Relaxed structures from a DFT study of an adlayer of CN on Pt(111)

They can include metastable forms and reference structures, such as a clean host or a free molecule. Learned potentials proposed many of the starting structures, and made any amorphous part.

A slab (CNPt76), relaxed in rev-vdW-DF2 with the first 38 atoms held:
78
Lattice="12.1874 0 0 -6.0937 10.5546 0 0 0 22.5" pbc="T T F"
Pt 0 0 6
Pt 4.811 0.555 6
Pt 9.622 1.111 6
Pt 2.245 1.667 6
Pt 7.056 2.222 6
Pt -0.321 2.777 6
Pt 4.49 3.333 6
Pt 9.301 3.889 6
Pt 1.924 4.444 6
Pt 6.735 5 6
Pt -0.641 5.555 6
Pt 4.169 6.111 6
Pt -3.207 6.666 6
Pt 1.604 7.222 6
Pt 6.414 7.777 6
Pt -0.962 8.333 6
Pt 3.849 8.888 6
Pt -3.528 9.444 6
Pt 1.283 9.999 6
Pt 3.207 0.37 8.283
Pt 8.018 0.926 8.283
Pt 0.641 1.481 8.283
Pt 5.452 2.037 8.283
Pt 10.263 2.592 8.283
Pt 2.886 3.148 8.283
Pt 7.697 3.703 8.283
Pt 0.321 4.259 8.283
Pt 5.132 4.814 8.283
Pt -2.245 5.37 8.283
Pt 2.566 5.925 8.283
Pt 7.377 6.481 8.283
Pt 0 7.036 8.283
Pt 4.811 7.592 8.283
Pt -2.566 8.147 8.283
Pt 2.245 8.703 8.283
Pt -5.132 9.258 8.283
Pt -0.321 9.814 8.283
Pt 4.49 10.369 8.283
Pt 1.6 0.181 10.535
Pt 11.223 1.296 10.534
Pt 3.854 1.841 10.537
Pt 1.282 2.96 10.535
Pt 3.534 4.623 10.534
Pt 0.962 5.729 10.532
Pt -1.601 6.839 10.54
Pt 3.216 7.397 10.533
Pt -4.172 7.955 10.535
Pt 0.642 8.507 10.53
Pt 5.452 9.066 10.536
Pt -1.923 9.617 10.534
Pt 2.884 10.179 10.537
Pt 6.424 0.749 10.586
Pt 8.656 2.415 10.577
Pt 6.107 3.517 10.576
Pt -1.301 4.066 10.562
Pt 8.339 5.177 10.56
Pt 5.787 6.274 10.563
Pt -0.003 0.01 12.837
Pt 4.746 0.501 12.842
Pt 9.643 1.08 12.81
Pt 2.229 1.662 12.831
Pt -0.302 2.774 12.834
Pt 4.461 3.321 12.81
Pt 1.931 4.441 12.833
Pt -0.595 5.57 12.844
Pt 4.164 6.11 12.835
Pt -3.178 6.73 12.825
Pt 1.624 7.197 12.833
Pt 6.41 7.823 12.842
Pt -0.95 8.32 12.835
Pt 3.86 8.871 12.838
Pt -3.549 9.452 12.833
Pt 1.3 9.902 12.841
Pt 6.979 2.02 12.882
Pt 9.393 3.945 12.9
Pt 6.717 5.101 12.901
C 7.718 3.755 14.09
N 7.373 2.932 14.928

A slab (CNPt76), relaxed in rev-vdW-DF2 with the first 38 atoms held:
78
Lattice="12.1874 0 0 -6.0937 10.5546 0 0 0 22.5" pbc="T T F"
Pt 0 0 6
Pt 4.811 0.555 6
Pt 9.622 1.111 6
Pt 2.245 1.667 6
Pt 7.056 2.222 6
Pt -0.321 2.777 6
Pt 4.49 3.333 6
Pt 9.301 3.889 6
Pt 1.924 4.444 6
Pt 6.735 5 6
Pt -0.641 5.555 6
Pt 4.169 6.111 6
Pt -3.207 6.666 6
Pt 1.604 7.222 6
Pt 6.414 7.777 6
Pt -0.962 8.333 6
Pt 3.849 8.888 6
Pt -3.528 9.444 6
Pt 1.283 9.999 6
Pt 3.207 0.37 8.283
Pt 8.018 0.926 8.283
Pt 0.641 1.481 8.283
Pt 5.452 2.037 8.283
Pt 10.263 2.592 8.283
Pt 2.886 3.148 8.283
Pt 7.697 3.703 8.283
Pt 0.321 4.259 8.283
Pt 5.132 4.814 8.283
Pt -2.245 5.37 8.283
Pt 2.566 5.925 8.283
Pt 7.377 6.481 8.283
Pt 0 7.036 8.283
Pt 4.811 7.592 8.283
Pt -2.566 8.147 8.283
Pt 2.245 8.703 8.283
Pt -5.132 9.258 8.283
Pt -0.321 9.814 8.283
Pt 4.49 10.369 8.283
Pt 1.599 0.177 10.537
Pt 6.41 0.735 10.535
Pt 3.845 1.849 10.534
Pt 8.664 2.394 10.537
Pt 6.092 3.513 10.535
Pt 8.345 5.176 10.535
Pt 5.772 6.282 10.533
Pt 3.209 7.393 10.54
Pt -4.161 7.951 10.534
Pt 0.637 8.509 10.535
Pt 5.452 9.06 10.531
Pt -1.926 9.62 10.537
Pt 2.887 10.17 10.534
Pt 11.233 1.302 10.586
Pt 1.278 2.968 10.577
Pt -1.27 4.07 10.577
Pt 3.51 4.62 10.561
Pt 0.962 5.731 10.56
Pt -1.591 6.828 10.563
Pt 4.806 0.562 12.838
Pt 9.554 1.052 12.843
Pt 2.264 1.631 12.811
Pt 7.038 2.214 12.832
Pt 4.507 3.326 12.835
Pt 9.269 3.872 12.811
Pt 6.74 4.993 12.834
Pt 4.213 6.121 12.844
Pt -3.215 6.663 12.835
Pt 1.63 7.282 12.825
Pt 6.433 7.748 12.834
Pt -0.969 8.374 12.842
Pt 3.858 8.871 12.836
Pt -3.519 9.423 12.839
Pt 1.259 10.004 12.833
Pt 6.108 10.452 12.842
Pt -0.4 2.569 12.881
Pt 2.015 4.496 12.9
Pt -0.662 5.654 12.901
C 0.335 4.302 14.086
N -0.006 3.476 14.923

A slab (CNPt76), relaxed in rev-vdW-DF2 with the first 38 atoms held:
78
Lattice="12.1874 0 0 -6.0937 10.5546 0 0 0 22.5" pbc="T T F"
Pt 0 0 6
Pt 4.811 0.555 6
Pt 9.622 1.111 6
Pt 2.245 1.667 6
Pt 7.056 2.222 6
Pt -0.321 2.777 6
Pt 4.49 3.333 6
Pt 9.301 3.889 6
Pt 1.924 4.444 6
Pt 6.735 5 6
Pt -0.641 5.555 6
Pt 4.169 6.111 6
Pt -3.207 6.666 6
Pt 1.604 7.222 6
Pt 6.414 7.777 6
Pt -0.962 8.333 6
Pt 3.849 8.888 6
Pt -3.528 9.444 6
Pt 1.283 9.999 6
Pt 3.207 0.37 8.283
Pt 8.018 0.926 8.283
Pt 0.641 1.481 8.283
Pt 5.452 2.037 8.283
Pt 10.263 2.592 8.283
Pt 2.886 3.148 8.283
Pt 7.697 3.703 8.283
Pt 0.321 4.259 8.283
Pt 5.132 4.814 8.283
Pt -2.245 5.37 8.283
Pt 2.566 5.925 8.283
Pt 7.377 6.481 8.283
Pt 0 7.036 8.283
Pt 4.811 7.592 8.283
Pt -2.566 8.147 8.283
Pt 2.245 8.703 8.283
Pt -5.132 9.258 8.283
Pt -0.321 9.814 8.283
Pt 4.49 10.369 8.283
Pt 6.42 0.739 10.538
Pt 3.849 1.846 10.538
Pt 8.661 2.405 10.534
Pt 1.283 2.959 10.54
Pt 6.095 3.518 10.538
Pt -1.282 4.07 10.539
Pt 3.53 4.626 10.534
Pt 8.34 5.184 10.539
Pt 0.965 5.738 10.538
Pt -1.603 6.85 10.538
Pt 0.645 8.516 10.54
Pt -1.921 9.627 10.534
Pt 1.595 0.181 10.553
Pt 11.232 1.285 10.553
Pt 5.78 6.304 10.554
Pt 3.214 7.413 10.553
Pt -4.177 7.96 10.554
Pt 5.455 9.072 10.566
Pt 2.896 10.173 10.554
Pt 4.822 0.568 12.836
Pt 9.6 1.153 12.824
Pt 2.261 1.681 12.832
Pt 7.055 2.229 12.838
Pt -0.32 2.802 12.834
Pt 4.501 3.331 12.833
Pt 9.305 3.902 12.835
Pt 1.924 4.449 12.833
Pt 6.744 4.992 12.834
Pt -0.636 5.563 12.835
Pt 4.161 6.078 12.822
Pt -3.186 6.666 12.834
Pt 1.595 7.221 12.834
Pt -0.95 8.336 12.835
Pt -3.479 9.455 12.824
Pt 1.274 10.012 12.835
Pt 0.022 0.054 12.904
Pt 6.449 7.747 12.906
Pt 3.809 8.889 12.899
C 5.465 9.077 14.266
N 5.446 9.086 15.466

A slab (CNPt76), relaxed in rev-vdW-DF2 with the first 38 atoms held:
78
Lattice="12.1874 0 0 -6.0937 10.5546 0 0 0 22.5" pbc="T T F"
Pt 0 0 6
Pt 4.811 0.555 6
Pt 9.622 1.111 6
Pt 2.245 1.667 6
Pt 7.056 2.222 6
Pt -0.321 2.777 6
Pt 4.49 3.333 6
Pt 9.301 3.889 6
Pt 1.924 4.444 6
Pt 6.735 5 6
Pt -0.641 5.555 6
Pt 4.169 6.111 6
Pt -3.207 6.666 6
Pt 1.604 7.222 6
Pt 6.414 7.777 6
Pt -0.962 8.333 6
Pt 3.849 8.888 6
Pt -3.528 9.444 6
Pt 1.283 9.999 6
Pt 3.207 0.37 8.283
Pt 8.018 0.926 8.283
Pt 0.641 1.481 8.283
Pt 5.452 2.037 8.283
Pt 10.263 2.592 8.283
Pt 2.886 3.148 8.283
Pt 7.697 3.703 8.283
Pt 0.321 4.259 8.283
Pt 5.132 4.814 8.283
Pt -2.245 5.37 8.283
Pt 2.566 5.925 8.283
Pt 7.377 6.481 8.283
Pt 0 7.036 8.283
Pt 4.811 7.592 8.283
Pt -2.566 8.147 8.283
Pt 2.245 8.703 8.283
Pt -5.132 9.258 8.283
Pt -0.321 9.814 8.283
Pt 4.49 10.369 8.283
Pt 1.608 0.186 10.538
Pt 11.226 1.294 10.536
Pt 8.664 2.405 10.538
Pt 1.29 2.96 10.537
Pt 6.094 3.516 10.537
Pt -1.28 4.076 10.537
Pt 3.53 4.625 10.54
Pt 8.345 5.185 10.54
Pt 0.965 5.738 10.538
Pt 5.775 6.295 10.537
Pt 3.212 7.407 10.537
Pt -4.165 7.959 10.538
Pt 5.455 9.074 10.538
Pt 6.416 0.735 10.562
Pt 3.862 1.835 10.559
Pt -1.591 6.866 10.561
Pt 0.643 8.52 10.563
Pt -1.916 9.627 10.562
Pt 2.874 10.181 10.558
Pt 0.004 0.014 12.836
Pt 9.653 1.134 12.838
Pt 2.231 1.687 12.839
Pt 7.081 2.273 12.821
Pt -0.31 2.786 12.834
Pt 4.496 3.366 12.838
Pt 9.317 3.901 12.835
Pt 1.935 4.446 12.838
Pt 6.74 5.019 12.835
Pt -0.628 5.539 12.836
Pt 4.186 6.12 12.837
Pt -3.214 6.663 12.837
Pt 1.641 7.193 12.822
Pt 6.419 7.781 12.835
Pt 3.882 8.887 12.838
Pt -3.562 9.449 12.823
Pt 4.775 0.627 12.886
Pt -0.979 8.274 12.89
Pt 1.369 10.019 12.884
C -0.326 9.806 14.209
N -0.288 9.853 15.409

A slab (CNPt76), relaxed in rev-vdW-DF2 with the first 38 atoms held:
78
Lattice="12.1874 0 0 -6.0937 10.5546 0 0 0 22.5" pbc="T T F"
Pt 0 0 6
Pt 4.811 0.555 6
Pt 9.622 1.111 6
Pt 2.245 1.667 6
Pt 7.056 2.222 6
Pt -0.321 2.777 6
Pt 4.49 3.333 6
Pt 9.301 3.889 6
Pt 1.924 4.444 6
Pt 6.735 5 6
Pt -0.641 5.555 6
Pt 4.169 6.111 6
Pt -3.207 6.666 6
Pt 1.604 7.222 6
Pt 6.414 7.777 6
Pt -0.962 8.333 6
Pt 3.849 8.888 6
Pt -3.528 9.444 6
Pt 1.283 9.999 6
Pt 3.207 0.37 8.283
Pt 8.018 0.926 8.283
Pt 0.641 1.481 8.283
Pt 5.452 2.037 8.283
Pt 10.263 2.592 8.283
Pt 2.886 3.148 8.283
Pt 7.697 3.703 8.283
Pt 0.321 4.259 8.283
Pt 5.132 4.814 8.283
Pt -2.245 5.37 8.283
Pt 2.566 5.925 8.283
Pt 7.377 6.481 8.283
Pt 0 7.036 8.283
Pt 4.811 7.592 8.283
Pt -2.566 8.147 8.283
Pt 2.245 8.703 8.283
Pt -5.132 9.258 8.283
Pt -0.321 9.814 8.283
Pt 4.49 10.369 8.283
Pt 1.606 0.184 10.539
Pt 6.419 0.739 10.539
Pt 3.85 1.851 10.538
Pt 6.098 3.516 10.54
Pt 3.532 4.627 10.534
Pt 5.78 6.294 10.538
Pt 3.209 7.401 10.538
Pt -4.167 7.96 10.534
Pt 0.643 8.514 10.54
Pt 5.454 9.073 10.538
Pt -1.923 9.625 10.539
Pt 2.89 10.181 10.534
Pt 11.233 1.304 10.554
Pt 8.668 2.414 10.553
Pt 1.276 2.96 10.554
Pt -1.279 4.072 10.566
Pt 8.349 5.174 10.554
Pt 0.955 5.736 10.553
Pt -1.596 6.84 10.553
Pt 4.819 0.564 12.835
Pt 9.616 1.078 12.822
Pt 2.268 1.667 12.834
Pt 7.05 2.221 12.834
Pt 4.505 3.336 12.835
Pt 1.975 4.455 12.824
Pt 6.729 5.013 12.835
Pt 4.184 6.123 12.836
Pt -3.226 6.708 12.824
Pt 1.623 7.236 12.832
Pt 6.416 7.784 12.838
Pt -0.958 8.357 12.833
Pt 3.862 8.885 12.833
Pt -3.521 9.458 12.835
Pt 1.286 10.003 12.834
Pt -6.082 10.547 12.834
Pt -0.284 2.747 12.905
Pt 9.264 3.889 12.9
Pt -0.617 5.609 12.903
C -1.269 4.077 14.266
N -1.278 4.086 15.466

A slab (C4N4Pt76), relaxed in rev-vdW-DF2 with the first 38 atoms held:
84
Lattice="12.1874 0 0 -6.0937 10.5546 0 0 0 22.5" pbc="T T F"
Pt 0 0 6
Pt 4.811 0.555 6
Pt 9.622 1.111 6
Pt 2.245 1.667 6
Pt 7.056 2.222 6
Pt -0.321 2.777 6
Pt 4.49 3.333 6
Pt 9.301 3.889 6
Pt 1.924 4.444 6
Pt 6.735 5 6
Pt -0.641 5.555 6
Pt 4.169 6.111 6
Pt -3.207 6.666 6
Pt 1.604 7.222 6
Pt 6.414 7.777 6
Pt -0.962 8.333 6
Pt 3.849 8.888 6
Pt -3.528 9.444 6
Pt 1.283 9.999 6
Pt 3.207 0.37 8.283
Pt 8.018 0.926 8.283
Pt 0.641 1.481 8.283
Pt 5.452 2.037 8.283
Pt 10.263 2.592 8.283
Pt 2.886 3.148 8.283
Pt 7.697 3.703 8.283
Pt 0.321 4.259 8.283
Pt 5.132 4.814 8.283
Pt -2.245 5.37 8.283
Pt 2.566 5.925 8.283
Pt 7.377 6.481 8.283
Pt 0 7.036 8.283
Pt 4.811 7.592 8.283
Pt -2.566 8.147 8.283
Pt 2.245 8.703 8.283
Pt -5.132 9.258 8.283
Pt -0.321 9.814 8.283
Pt 4.49 10.369 8.283
Pt 11.243 1.293 10.548
Pt 3.828 1.833 10.546
Pt 1.291 2.955 10.54
Pt 6.092 3.496 10.52
Pt 8.363 5.163 10.529
Pt 0.955 5.717 10.541
Pt 5.766 6.294 10.541
Pt -1.591 6.831 10.54
Pt 3.197 7.383 10.549
Pt 0.64 8.499 10.537
Pt -1.91 9.594 10.537
Pt 2.889 10.165 10.512
Pt 1.61 0.178 10.559
Pt 6.425 0.753 10.563
Pt 8.668 2.408 10.553
Pt -1.289 4.055 10.639
Pt 3.551 4.654 10.583
Pt -4.197 7.938 10.575
Pt 5.464 9.074 10.581
Pt 6.757 4.966 12.742
Pt 4.799 0.501 12.842
Pt 9.629 1.05 12.774
Pt 4.518 3.269 12.822
Pt 1.963 4.411 12.814
Pt -3.142 6.622 12.817
Pt 3.78 8.867 12.808
Pt -3.48 9.421 12.822
Pt 1.279 9.957 12.821
Pt 2.336 1.658 12.905
Pt 6.999 2.089 12.869
Pt -0.28 2.799 12.897
Pt 9.393 3.863 12.948
Pt -0.608 5.521 12.916
Pt 4.156 6 12.941
Pt 1.657 7.203 12.855
Pt 6.581 7.71 12.91
Pt -0.977 8.358 12.891
Pt 6.043 10.352 12.854
C 0.664 1.473 14.137
C -0.015 6.976 14.279
C 8.188 3.341 14.378
C 5.038 6.903 14.409
N 0.349 0.633 14.964
N 7.41 2.848 15.143
N 5.786 7.465 15.155
N 0.102 7.153 15.459

A slab (C4N4Pt76), relaxed in rev-vdW-DF2 with the first 38 atoms held:
84
Lattice="12.1874 0 0 -6.0937 10.5546 0 0 0 22.5" pbc="T T F"
Pt 0 0 6
Pt 4.811 0.555 6
Pt 9.622 1.111 6
Pt 2.245 1.667 6
Pt 7.056 2.222 6
Pt -0.321 2.777 6
Pt 4.49 3.333 6
Pt 9.301 3.889 6
Pt 1.924 4.444 6
Pt 6.735 5 6
Pt -0.641 5.555 6
Pt 4.169 6.111 6
Pt -3.207 6.666 6
Pt 1.604 7.222 6
Pt 6.414 7.777 6
Pt -0.962 8.333 6
Pt 3.849 8.888 6
Pt -3.528 9.444 6
Pt 1.283 9.999 6
Pt 3.207 0.37 8.283
Pt 8.018 0.926 8.283
Pt 0.641 1.481 8.283
Pt 5.452 2.037 8.283
Pt 10.263 2.592 8.283
Pt 2.886 3.148 8.283
Pt 7.697 3.703 8.283
Pt 0.321 4.259 8.283
Pt 5.132 4.814 8.283
Pt -2.245 5.37 8.283
Pt 2.566 5.925 8.283
Pt 7.377 6.481 8.283
Pt 0 7.036 8.283
Pt 4.811 7.592 8.283
Pt -2.566 8.147 8.283
Pt 2.245 8.703 8.283
Pt -5.132 9.258 8.283
Pt -0.321 9.814 8.283
Pt 4.49 10.369 8.283
Pt 3.825 1.843 10.547
Pt 8.63 2.412 10.544
Pt 6.078 3.522 10.544
Pt 8.336 5.187 10.533
Pt 0.946 5.727 10.537
Pt -1.598 6.825 10.543
Pt 3.217 7.393 10.548
Pt 0.629 8.521 10.512
Pt 5.445 9.046 10.54
Pt -1.943 9.614 10.534
Pt 1.597 0.18 10.553
Pt 6.377 0.761 10.588
Pt 11.215 1.315 10.579
Pt 1.275 2.961 10.591
Pt -1.303 4.066 10.579
Pt 3.494 4.645 10.58
Pt 5.782 6.271 10.561
Pt -4.181 7.972 10.573
Pt 2.879 10.162 10.56
Pt 9.487 1.119 12.816
Pt 2.109 1.811 12.839
Pt 4.457 3.315 12.788
Pt -3.169 6.663 12.835
Pt 1.593 7.271 12.791
Pt -0.968 8.305 12.83
Pt 6.058 10.482 12.783
Pt 4.771 0.475 12.895
Pt 6.913 2.062 12.881
Pt -0.478 2.609 12.912
Pt 9.327 3.926 12.871
Pt 1.972 4.56 12.926
Pt 6.744 5.024 12.865
Pt -0.654 5.633 12.903
Pt 4.201 6.062 12.897
Pt 6.482 7.754 12.904
Pt 3.716 9.02 12.864
Pt -3.557 9.347 12.91
Pt 1.193 9.949 12.859
C 7.71 3.718 14.145
C 0.37 4.288 14.145
C 4.829 7.573 14.149
C 3.121 0.314 14.151
N 2.626 1.06 14.977
N 7.34 2.931 14.998
N -0.094 3.504 14.959
N 4.306 8.279 14.994

A slab (C4N4Pt76), relaxed in rev-vdW-DF2 with the first 38 atoms held:
84
Lattice="12.1874 0 0 -6.0937 10.5546 0 0 0 22.5" pbc="T T F"
Pt 0 0 6
Pt 4.811 0.555 6
Pt 9.622 1.111 6
Pt 2.245 1.667 6
Pt 7.056 2.222 6
Pt -0.321 2.777 6
Pt 4.49 3.333 6
Pt 9.301 3.889 6
Pt 1.924 4.444 6
Pt 6.735 5 6
Pt -0.641 5.555 6
Pt 4.169 6.111 6
Pt -3.207 6.666 6
Pt 1.604 7.222 6
Pt 6.414 7.777 6
Pt -0.962 8.333 6
Pt 3.849 8.888 6
Pt -3.528 9.444 6
Pt 1.283 9.999 6
Pt 3.207 0.37 8.283
Pt 8.018 0.926 8.283
Pt 0.641 1.481 8.283
Pt 5.452 2.037 8.283
Pt 10.263 2.592 8.283
Pt 2.886 3.148 8.283
Pt 7.697 3.703 8.283
Pt 0.321 4.259 8.283
Pt 5.132 4.814 8.283
Pt -2.245 5.37 8.283
Pt 2.566 5.925 8.283
Pt 7.377 6.481 8.283
Pt 0 7.036 8.283
Pt 4.811 7.592 8.283
Pt -2.566 8.147 8.283
Pt 2.245 8.703 8.283
Pt -5.132 9.258 8.283
Pt -0.321 9.814 8.283
Pt 4.49 10.369 8.283
Pt 1.605 0.171 10.539
Pt 11.225 1.294 10.543
Pt 3.822 1.819 10.543
Pt 8.655 2.42 10.549
Pt 1.274 2.935 10.545
Pt 6.086 3.512 10.549
Pt 8.328 5.185 10.533
Pt -1.612 6.838 10.537
Pt -4.202 7.956 10.542
Pt 0.637 8.492 10.545
Pt -1.911 9.586 10.54
Pt 6.423 0.746 10.557
Pt -1.291 4.068 10.62
Pt 3.537 4.637 10.574
Pt 0.949 5.724 10.555
Pt 5.769 6.292 10.573
Pt 3.21 7.398 10.587
Pt 5.453 9.081 10.562
Pt 2.899 10.152 10.552
Pt 4.791 0.47 12.848
Pt 9.587 1.141 12.784
Pt 4.481 3.203 12.815
Pt 1.877 4.367 12.784
Pt -3.245 6.707 12.816
Pt 1.787 7.226 12.833
Pt -3.509 9.417 12.835
Pt 1.291 9.932 12.81
Pt 2.322 1.606 12.912
Pt 6.966 2.029 12.866
Pt -0.454 2.899 12.885
Pt 9.267 3.954 12.911
Pt 6.703 5.04 12.861
Pt -0.713 5.569 12.91
Pt 4.129 5.863 12.911
Pt 6.471 7.818 12.899
Pt -1.018 8.359 12.906
Pt 3.87 9.008 12.934
Pt -6.067 10.545 12.865
C 4.791 7.638 14.124
C 0.706 1.488 14.153
C 7.657 3.71 14.153
C -0.006 7.036 14.15
N 4.522 6.771 14.944
N 0.123 2.143 15
N 7.269 2.943 15.014
N 0.865 7.164 14.992

A slab (C6N6Pt76), relaxed in rev-vdW-DF2 with the first 38 atoms held:
88
Lattice="12.1874 0 0 -6.0937 10.5546 0 0 0 22.5" pbc="T T F"
Pt 0 0 6
Pt 4.811 0.555 6
Pt 9.622 1.111 6
Pt 2.245 1.667 6
Pt 7.056 2.222 6
Pt -0.321 2.777 6
Pt 4.49 3.333 6
Pt 9.301 3.889 6
Pt 1.924 4.444 6
Pt 6.735 5 6
Pt -0.641 5.555 6
Pt 4.169 6.111 6
Pt -3.207 6.666 6
Pt 1.604 7.222 6
Pt 6.414 7.777 6
Pt -0.962 8.333 6
Pt 3.849 8.888 6
Pt -3.528 9.444 6
Pt 1.283 9.999 6
Pt 3.207 0.37 8.283
Pt 8.018 0.926 8.283
Pt 0.641 1.481 8.283
Pt 5.452 2.037 8.283
Pt 10.263 2.592 8.283
Pt 2.886 3.148 8.283
Pt 7.697 3.703 8.283
Pt 0.321 4.259 8.283
Pt 5.132 4.814 8.283
Pt -2.245 5.37 8.283
Pt 2.566 5.925 8.283
Pt 7.377 6.481 8.283
Pt 0 7.036 8.283
Pt 4.811 7.592 8.283
Pt -2.566 8.147 8.283
Pt 2.245 8.703 8.283
Pt -5.132 9.258 8.283
Pt -0.321 9.814 8.283
Pt 4.49 10.369 8.283
Pt 6.41 0.739 10.538
Pt 11.228 1.295 10.548
Pt 1.288 2.935 10.533
Pt 6.096 3.531 10.53
Pt 3.538 4.624 10.532
Pt 0.959 5.75 10.53
Pt 5.758 6.295 10.525
Pt -1.618 6.825 10.522
Pt -4.16 7.962 10.531
Pt 0.659 8.513 10.526
Pt 5.432 9.076 10.518
Pt -1.931 9.64 10.521
Pt 1.605 0.163 10.594
Pt 8.685 2.401 10.566
Pt -1.26 4.065 10.62
Pt 8.331 5.213 10.595
Pt 3.192 7.406 10.634
Pt 2.875 10.178 10.582
Pt 3.849 1.83 10.678
Pt 1.941 4.437 12.727
Pt -0.964 8.32 12.697
Pt 7.03 2.272 12.784
Pt 6.421 7.782 12.762
Pt 1.386 9.991 12.842
Pt 6.095 10.529 12.844
Pt 4.81 0.535 12.94
Pt 9.53 1.272 12.892
Pt 2.263 1.652 12.932
Pt -0.39 2.842 12.911
Pt 4.45 3.209 12.886
Pt 9.224 3.933 12.867
Pt 6.76 5.032 12.905
Pt -0.709 5.508 12.876
Pt 4.186 6.138 12.9
Pt -3.238 6.633 12.935
Pt 1.675 7.209 12.929
Pt 3.882 8.817 12.921
Pt -3.569 9.489 12.878
C 5.125 4.858 14.19
C 4.425 10.293 14.179
C 0.668 2.281 14.438
C 0.551 6.644 14.407
C -3.206 7.861 14.441
C -0.224 10.437 14.426
N 10.118 0.523 15.017
N 4.818 4.021 15.023
N 1.528 1.93 15.193
N -0.219 6.126 15.162
N 0.583 10.055 15.216
N -3.273 8.718 15.268

A slab (C6N6Pt76), relaxed in rev-vdW-DF2 with the first 38 atoms held:
88
Lattice="12.1874 0 0 -6.0937 10.5546 0 0 0 22.5" pbc="T T F"
Pt 0 0 6
Pt 4.811 0.555 6
Pt 9.622 1.111 6
Pt 2.245 1.667 6
Pt 7.056 2.222 6
Pt -0.321 2.777 6
Pt 4.49 3.333 6
Pt 9.301 3.889 6
Pt 1.924 4.444 6
Pt 6.735 5 6
Pt -0.641 5.555 6
Pt 4.169 6.111 6
Pt -3.207 6.666 6
Pt 1.604 7.222 6
Pt 6.414 7.777 6
Pt -0.962 8.333 6
Pt 3.849 8.888 6
Pt -3.528 9.444 6
Pt 1.283 9.999 6
Pt 3.207 0.37 8.283
Pt 8.018 0.926 8.283
Pt 0.641 1.481 8.283
Pt 5.452 2.037 8.283
Pt 10.263 2.592 8.283
Pt 2.886 3.148 8.283
Pt 7.697 3.703 8.283
Pt 0.321 4.259 8.283
Pt 5.132 4.814 8.283
Pt -2.245 5.37 8.283
Pt 2.566 5.925 8.283
Pt 7.377 6.481 8.283
Pt 0 7.036 8.283
Pt 4.811 7.592 8.283
Pt -2.566 8.147 8.283
Pt 2.245 8.703 8.283
Pt -5.132 9.258 8.283
Pt -0.321 9.814 8.283
Pt 4.49 10.369 8.283
Pt 11.229 1.298 10.515
Pt 8.652 2.417 10.531
Pt 1.281 2.938 10.535
Pt 6.078 3.501 10.533
Pt 3.536 4.613 10.536
Pt 0.937 5.732 10.533
Pt 5.749 6.297 10.509
Pt -1.611 6.83 10.529
Pt -4.159 7.957 10.536
Pt 0.651 8.502 10.529
Pt 5.438 9.075 10.501
Pt -1.919 9.643 10.525
Pt 1.636 0.169 10.58
Pt 6.403 0.747 10.561
Pt 8.365 5.207 10.58
Pt 3.19 7.362 10.638
Pt 2.852 10.161 10.557
Pt 3.838 1.835 10.709
Pt -1.298 4.062 10.683
Pt 1.91 4.441 12.726
Pt 6.716 5.015 12.738
Pt -0.991 8.305 12.699
Pt 9.655 1.067 12.795
Pt 7.023 2.154 12.827
Pt 6.39 7.794 12.771
Pt 6.056 10.524 12.799
Pt -0.4 2.776 12.909
Pt 4.458 3.261 12.916
Pt -0.708 5.467 12.915
Pt 4.166 6.183 12.937
Pt -3.259 6.596 12.913
Pt 1.675 7.231 12.918
Pt 3.907 8.913 12.854
Pt -3.602 9.515 12.865
Pt 1.407 9.966 12.871
Pt 4.771 0.547 12.964
Pt 2.24 1.684 12.984
Pt 9.265 3.834 12.964
C 4.522 4.977 14.41
C 0.544 6.675 14.388
C -3.247 7.832 14.404
C -0.27 10.345 14.405
C 1.054 1.992 14.485
C 8.266 3.184 14.499
N 4.606 4.035 15.146
N -0.238 6.136 15.12
N -3.337 8.766 15.145
N 0.564 9.924 15.15
N 0.209 2.291 15.273
N 7.657 2.742 15.416

A slab (C6N6Pt76), relaxed in rev-vdW-DF2 with the first 38 atoms held:
88
Lattice="12.1874 0 0 -6.0937 10.5546 0 0 0 22.5" pbc="T T F"
Pt 0 0 6
Pt 4.811 0.555 6
Pt 9.622 1.111 6
Pt 2.245 1.667 6
Pt 7.056 2.222 6
Pt -0.321 2.777 6
Pt 4.49 3.333 6
Pt 9.301 3.889 6
Pt 1.924 4.444 6
Pt 6.735 5 6
Pt -0.641 5.555 6
Pt 4.169 6.111 6
Pt -3.207 6.666 6
Pt 1.604 7.222 6
Pt 6.414 7.777 6
Pt -0.962 8.333 6
Pt 3.849 8.888 6
Pt -3.528 9.444 6
Pt 1.283 9.999 6
Pt 3.207 0.37 8.283
Pt 8.018 0.926 8.283
Pt 0.641 1.481 8.283
Pt 5.452 2.037 8.283
Pt 10.263 2.592 8.283
Pt 2.886 3.148 8.283
Pt 7.697 3.703 8.283
Pt 0.321 4.259 8.283
Pt 5.132 4.814 8.283
Pt -2.245 5.37 8.283
Pt 2.566 5.925 8.283
Pt 7.377 6.481 8.283
Pt 0 7.036 8.283
Pt 4.811 7.592 8.283
Pt -2.566 8.147 8.283
Pt 2.245 8.703 8.283
Pt -5.132 9.258 8.283
Pt -0.321 9.814 8.283
Pt 4.49 10.369 8.283
Pt 6.408 0.721 10.533
Pt 11.2 1.286 10.524
Pt 8.662 2.407 10.54
Pt 1.281 2.941 10.504
Pt 6.084 3.54 10.538
Pt 3.526 4.632 10.54
Pt 0.954 5.747 10.538
Pt 5.749 6.3 10.527
Pt -1.628 6.833 10.525
Pt -4.177 7.949 10.532
Pt 0.66 8.517 10.53
Pt 5.408 9.073 10.536
Pt -1.936 9.632 10.523
Pt 1.608 0.155 10.559
Pt 3.869 1.84 10.624
Pt -1.295 4.096 10.578
Pt 3.176 7.419 10.63
Pt 8.333 5.185 10.666
Pt 2.878 10.189 10.685
Pt 7.005 2.232 12.731
Pt -0.982 8.315 12.694
Pt 12.155 0.026 12.826
Pt -0.326 2.746 12.789
Pt 1.884 4.399 12.772
Pt 6.39 7.834 12.767
Pt 4.724 0.561 12.91
Pt 9.605 1.063 12.945
Pt 2.132 1.672 12.864
Pt 4.366 3.206 12.874
Pt 9.182 3.939 12.929
Pt 6.712 5.055 12.905
Pt -0.718 5.441 12.858
Pt 4.146 6.158 12.879
Pt -3.26 6.655 12.943
Pt 1.651 7.203 12.909
Pt -3.623 9.538 12.874
Pt 1.351 9.982 12.899
Pt 3.885 8.884 13.05
C 5.123 4.846 14.17
C 9.616 2.286 14.445
C 0.525 6.629 14.381
C -3.209 7.902 14.425
C -0.322 10.436 14.39
C 4.212 8.791 14.94
N 4.712 4.032 14.982
N -0.256 6.092 15.112
N 0.538 10.05 15.128
N 9.484 3.226 15.173
N -3.276 8.807 15.201
N 4.45 8.721 16.085
